RaIrPtO6 (P-31c)

RaIrPtO6 was derived from RaIrPtO6 (P312; itself a constructed crystal) by rearranging the Ir and Pt atoms into a pattern of space group P-31c.

Method
Structure relaxed by PBEsol in the program VASP. Relaxed separately: GAM (VASP).

Computing times, on virtual CPUs of a shared Intel Xeon server
Method | k-points | One run
PBEsol (VASP) | 7×7×3 | 3.1 min on 12 CPUs
GAM (VASP) | 7×7×3 | 9.2 min on 16 CPUs
HSE06 (VASP) | 4×4×2 | 32 min on 16 CPUs
One run is the wall time to compute the 18-atom cell from scratch, at fixed geometry with those k-points, plus any analysis of its bands, orbitals and charges, which differs between methods.

GAM is a nonseparable gradient functional of the Minnesota family, made for molecules, including those with transition metals. The density of states is a broadened average over interpolated bands, and can be 20% or more from the value at the Fermi level itself. Bulk RaIrPtO6 (P-31c order) was computed with parallel spins. At its relaxed geometry under PBEsol, one antiparallel start ends within 15 meV per magnetic atom, so the true order is left open. The k-mesh alone can make changes of about 3% in the density of states, so its trend here is hardly resolved. A review of the runs doubts the spin moment per atom and band gap from HSE06 (VASP), as the run may have ended in a false, metastable or unconverged electronic or spin state.

Structure
The crystal is trigonal (P-31c). Its primitive cell in extended XYZ format, in Å:
18
Lattice="5.3164 0 0 -2.6582 4.6041 0 0 0 11.4103" pbc="T T T"
O 2.069 0.039 3.939
O -0.59 4.604 9.644
O 4.265 1.801 3.939
O -1.017 1.82 9.644
O 1.641 2.822 3.939
O 1.607 2.842 9.644
O 3.676 2.822 1.766
O -1.607 2.842 7.471
O 3.248 0.039 1.766
O 0.59 4.604 7.471
O 1.051 1.801 1.766
O 1.017 1.82 7.471
Ir 2.658 1.554 2.853
Ir 0 3.088 8.558
Pt 2.658 1.554 8.558
Pt 0 3.088 2.853
Ra 0 0.019 0
Ra 0 0.019 5.705

Properties
Property | PBEsol | GAM
Formation energy (eV/atom) | −1.215 | n/a
Spin moment per atom (μB) | 0.11 | 0.32
Volume per atom (Å³) | 15.52 | n/a
Density of states within 0.4 eV of E_F (states/eV per atom) | 0.63 | 0.36

It has no band gap in PBEsol, and the states at the Fermi level are mainly Ir d and O p.